Relaxed surfaces of MgSiAl4As6 (I-42d)

Miller indices refer to the conventional cell with roughly a = 5.7 Å, c = 34.0 Å. A slab's termination, or an adsorbate's site, needn't be the most stable one. Unless it was free, the lattice is the bulk crystal's, which may come from another functional.

A (110) slab (24 Al, 36 As, 6 Mg and 6 Si atoms), relaxed in r2SCAN:
72
Lattice="8.1085 0 0 -4.0543 16.8069 0 0 0 24.6845" pbc="T T F"
As -2.058 9.946 6.789
As 2.063 4.062 7.047
As -2.196 15.309 7.047
As 2.197 15.285 7.098
As 6.059 4.231 7.172
As 2.06 9.641 7.24
Mg -0.001 16.542 7.593
Al -0.05 10.871 7.684
Al 0.084 5.241 7.797
Al 3.981 5.315 7.788
Al 4.112 10.96 7.751
Si 4.061 16.419 7.756
Mg -2.037 8.582 9.032
As -0.003 1.501 9.097
Al 2.048 2.9 9.231
Al 6.05 2.884 9.225
Al -2.021 14.135 9.203
Al 2.023 14.098 9.248
As 0.08 7.126 9.319
Si 2.026 8.479 9.301
As -0.016 12.7 9.262
As 4.043 1.48 9.443
As 3.969 7.126 9.383
As 4.078 12.724 9.43
As 2.006 9.888 11.222
Mg 0.004 0.102 11.309
As 1.982 4.284 11.321
As 6.123 4.257 11.279
Al -0.013 11.308 11.34
As -1.906 15.484 11.291
As 1.915 15.499 11.29
Si 4.059 0.087 11.376
Al -0.02 5.728 11.368
Al 4.07 5.656 11.387
As -2.016 9.848 11.354
Al 4.06 11.245 11.389
As 4.065 1.445 13.33
Al 2.032 2.841 13.296
Al 6.069 2.905 13.345
Si -2.023 8.49 13.308
Al -2.012 14.059 13.298
Al 2.007 14.131 13.317
As -0.112 7.095 13.394
As 4.176 7.08 13.393
Mg 2.031 8.505 13.376
As 0.041 12.661 13.405
As 4.009 12.687 13.363
As -0.021 1.484 13.462
As -2.038 9.883 15.241
As 2.051 4.321 15.254
As -2.113 15.529 15.301
Si -0.002 0.075 15.384
As 6.065 4.297 15.423
Al -0.004 5.695 15.437
As 2.107 15.53 15.365
Al 4.061 5.732 15.482
Al -0.032 11.288 15.459
Al 4.075 11.304 15.454
As 2.024 9.905 15.588
Mg 4.045 0.178 15.653
Al 2.085 2.557 16.934
Si 2.034 8.016 16.928
Al 2.112 13.644 16.887
Al -2.101 13.718 16.897
Al 6.032 2.468 17
Mg 6.08 8.138 17.091
As 0.033 1.238 17.444
As -0.022 12.635 17.513
As 0.17 6.882 17.586
As 3.886 6.906 17.638
As 4.09 12.466 17.637
As 4.024 1.543 17.895

A (106) slab (48 Al, 72 As, 12 Mg and 12 Si atoms), relaxed in r2SCAN with the first 48 atoms held:
144
Lattice="5.7336 0 0 0 48.0973 0 0 0 24.4744" pbc="T T F"
As 4.3 1.96 11.188
As 4.365 5.989 11.168
Si 0 7.923 11.235
As 4.232 13.936 11.235
Al 0 15.914 11.209
As 4.398 17.99 11.191
Si 0 19.948 11.235
Al 0 23.922 11.201
Al 0 27.938 11.209
Mg 0 31.972 11.235
As 4.203 34.022 11.19
Al 0 35.946 11.201
As 4.369 37.984 11.235
Mg 0 43.996 11.235
As 4.236 46.07 11.167
Al 0 3.949 11.27
As 4.398 9.881 11.28
Al 0 11.958 11.262
As 4.365 21.882 11.303
As 4.3 25.911 11.283
As 4.236 29.899 11.304
Al 0 40.022 11.27
As 4.203 41.947 11.281
Al 0 48.031 11.262
Al 2.867 1.839 13.212
Mg 2.867 5.873 13.239
As 1.336 7.923 13.194
Al 2.867 9.847 13.204
As 1.502 11.885 13.239
Mg 2.867 17.897 13.239
As 1.369 19.971 13.171
As 1.433 23.958 13.191
As 1.498 27.987 13.171
Si 2.867 29.922 13.239
As 1.365 35.934 13.239
Al 2.867 37.912 13.212
As 1.531 39.988 13.194
Si 2.867 41.946 13.239
Al 2.867 45.92 13.204
As 1.369 3.8 13.307
Al 2.867 13.923 13.274
As 1.336 15.847 13.284
Al 2.867 21.931 13.266
Al 2.867 25.947 13.274
As 1.531 31.879 13.284
Al 2.867 33.956 13.266
As 1.498 43.88 13.307
As 1.433 47.909 13.287
As 4.419 10.149 6.845
As 4.442 22.071 6.834
As 4.092 2.189 6.959
As 4.096 6.115 6.997
As 4.114 18.007 6.993
As 4.028 38.144 6.981
As 4.223 13.946 7.057
As 4.184 25.866 7.085
As 4.211 29.927 7.097
As 4.013 33.894 7.132
As 4.227 42.068 7.118
As 4.001 46.013 7.131
Mg 5.389 0.055 7.486
Mg 5.378 36.065 7.492
Al 5.286 4.087 7.717
Al 5.359 8.02 7.709
Si 5.376 12.011 7.708
Al 5.341 16.029 7.74
Al 5.368 19.963 7.68
Al 5.353 27.928 7.723
Al 5.336 31.992 7.74
Al 5.298 40.01 7.699
Si 5.348 23.96 7.755
Al 5.323 44.104 7.766
Al 2.947 1.949 9.091
Mg 2.97 9.987 9.103
Mg 2.996 21.991 9.073
Al 2.951 38.024 9.143
Al 2.89 5.957 9.156
As 1.387 12.033 9.209
Al 2.876 13.973 9.171
As 1.514 16.003 9.238
Al 2.933 18.015 9.179
As 1.416 24.022 9.204
Al 2.886 26.001 9.227
As 1.478 28.01 9.225
Al 2.92 30.019 9.185
As 1.544 32.045 9.171
Si 2.891 34.031 9.173
As 1.528 35.963 9.245
Al 2.874 42.022 9.155
As 1.551 44.11 9.173
Si 2.892 46.092 9.182
As 1.459 3.943 9.27
As 1.416 7.947 9.319
As 1.412 19.965 9.313
As 1.422 40.004 9.256
As 1.509 48.022 9.262
As 4.376 1.847 15.213
As 4.289 9.865 15.219
As 4.394 13.906 15.229
As 4.345 21.859 15.25
Al 0.02 23.868 15.248
As 4.279 29.904 15.162
As 4.381 33.866 15.236
As 4.283 41.922 15.155
As 4.326 45.926 15.204
Si 0.025 3.777 15.292
As 4.417 5.759 15.302
Al 0.008 7.847 15.32
Al 0.084 11.845 15.332
Si 0.024 15.838 15.302
As 4.411 17.824 15.303
Al 0.054 19.85 15.29
As 4.283 25.848 15.271
Al 0.066 31.854 15.295
Al 0.009 35.896 15.303
As 4.254 37.836 15.265
Al 0.023 43.912 15.319
Mg 0.129 27.878 15.402
Mg 0.103 39.882 15.372
Al 0.08 47.92 15.384
Al 2.457 5.765 16.709
Al 2.469 17.877 16.735
Si 2.481 25.909 16.719
Al 2.474 33.841 16.734
Al 2.431 9.859 16.775
Al 2.486 21.941 16.752
Al 2.502 29.906 16.794
Si 2.51 37.858 16.767
Al 2.492 41.849 16.766
Al 2.42 45.782 16.758
Mg 2.523 1.717 16.988
Mg 2.511 13.804 16.982
As 1.134 3.856 17.344
As 1.146 15.975 17.342
As 1.361 7.802 17.357
As 1.344 19.942 17.377
As 1.317 24.003 17.39
As 1.356 35.924 17.417
As 1.161 11.725 17.494
As 1.248 31.862 17.482
As 1.229 43.754 17.477
As 1.225 47.68 17.516
As 1.575 27.798 17.641
As 1.552 39.72 17.63

A (105) slab (24 Al, 36 As, 6 Mg and 6 Si atoms), relaxed in r2SCAN with the first 26 atoms held:
72
Lattice="5.7336 0 0 -2.8668 22.0892 0 0 0 27.3092" pbc="T T F"
Al 0 4.299 11.424
As 4.3 2.311 11.522
Al 0 0.299 11.781
As 1.369 20.427 11.864
Mg 2.867 18.369 12.12
As 1.336 16.331 12.351
Al 2.867 14.414 12.515
As 1.502 12.381 12.665
Al 2.867 10.349 12.816
As 1.336 8.431 12.979
Mg 2.867 6.394 13.211
Al 2.867 2.374 13.55
As 1.369 4.335 13.467
As 1.433 0.362 13.808
Al 0 20.463 13.906
As -1.369 18.441 14.193
Si 0 16.508 14.301
As -1.336 14.555 14.434
Al 0 12.488 14.64
As 4.232 10.521 14.846
Al 0 8.554 15.052
As 4.398 6.487 15.259
Si 0 4.534 15.392
As 4.365 2.601 15.5
Al 0 0.579 15.787
As 1.433 20.68 15.885
As 4.174 2.365 7.305
As -0.773 6.628 7.585
As 1.159 20.093 7.837
Mg 5.395 0.197 7.997
Al -0.271 4.237 8.03
As 1.363 16.127 8.194
As 1.1 12.218 8.393
Al 2.459 18.226 8.639
As 1.061 7.803 8.947
Mg 2.394 10.139 8.951
Al 2.416 14.118 8.959
Al 3.015 6.207 9.235
Al 2.999 2.126 9.429
As 1.628 4.147 9.539
As 1.526 0.146 9.786
Si 0.032 20.296 9.862
As -1.315 18.327 10.052
Al 0.002 16.236 10.223
As -1.453 14.226 10.507
Al 0.043 12.212 10.577
As 4.309 10.138 10.789
Si -0.042 8.213 11.047
As 4.364 6.316 11.264
Al 2.857 18.644 16.087
As 1.404 16.679 16.213
As 1.447 12.693 16.678
Mg 3.113 14.752 16.704
Al 2.876 10.715 16.905
As 1.525 8.672 17.016
As 1.408 4.698 17.319
Al 2.934 6.652 17.263
Mg 2.956 2.664 17.702
As 1.367 0.633 17.818
Al -0.107 20.701 17.897
Si -0.261 12.824 18.23
As -1.521 18.677 18.185
Al 0.201 16.87 18.334
Al -0.39 8.767 18.509
Al -0.37 4.798 18.95
As 4.255 10.942 18.981
As -1.105 14.782 18.995
Al 2.016 18.736 19.24
Si 5.306 0.75 19.259
As 4.126 6.847 19.437
As 4.397 2.746 19.951
As 1.218 20.996 20.006

A (107) slab (24 Al, 36 As, 6 Mg and 6 Si atoms), relaxed in r2SCAN with the first 27 atoms held:
72
Lattice="5.7336 0 0 -2.8668 26.1759 0 0 0 25.1487" pbc="T T F"
Al 2.867 7.826 10.572
As 1.498 9.868 10.626
Si 2.867 11.791 10.841
As 1.531 13.74 11.036
Al 2.867 15.812 11.177
As 1.365 17.786 11.302
Al 2.867 19.76 11.426
As 1.531 21.832 11.567
Si 2.867 23.78 11.762
Al 0 1.57 12.031
As 1.498 25.703 11.977
As 4.3 3.546 12.266
Al 0 5.573 12.347
As 4.236 7.521 12.592
Mg 0 9.593 12.682
As 4.203 11.641 12.794
Al 0 13.559 12.952
As -1.365 15.588 13.142
Al 0 17.617 13.333
As -1.531 19.535 13.491
Mg 0 21.582 13.602
As -1.498 23.655 13.693
Al 0 25.603 13.938
As 1.433 1.454 14.019
Al 2.867 3.43 14.253
As 1.498 5.472 14.307
Si 2.867 7.396 14.523
As 1.336 18.21 7.181
As 1.24 22.238 7.395
As 4.431 0.112 7.552
Al 2.482 20.212 7.969
As 4.168 3.857 8.089
Si 2.04 16.165 8.067
Al 2.509 24.118 8.223
As 4.143 7.905 8.444
Si 5.372 1.924 8.566
As 3.999 11.899 8.758
Al -0.412 5.882 8.882
Mg -0.064 13.913 9.022
As -1.581 16.054 9.046
Al -0.452 9.921 9.189
Al -0.054 17.965 9.24
As -1.36 20.021 9.48
Al 0.067 22.025 9.574
As -1.455 23.957 9.848
Mg 0.115 25.999 9.786
As 1.411 1.851 10.028
Al 2.872 3.822 10.246
As 1.457 5.818 10.367
As 1.533 9.355 14.725
Al 2.888 11.44 14.909
As 1.424 13.441 14.97
Al 2.953 15.425 15.227
As 1.528 17.48 15.299
Si 2.896 19.412 15.509
As 1.56 21.394 15.655
Al 2.956 23.403 15.805
As 1.607 25.421 15.864
Al 0.095 1.327 16.056
Al -0.433 9.259 16.136
Mg -0.423 5.255 16.156
As 3.955 2.921 16.423
Al -0.43 13.34 16.524
As 3.922 7.319 16.612
As 4.225 11.231 16.952
Mg -0.36 17.287 17.039
Al -0.371 21.404 17.104
Al -0.27 25.512 17.319
As 4.037 15.145 17.374
As -1.702 19.443 17.551
As 2.053 1.712 17.71
As -1.445 23.462 17.868
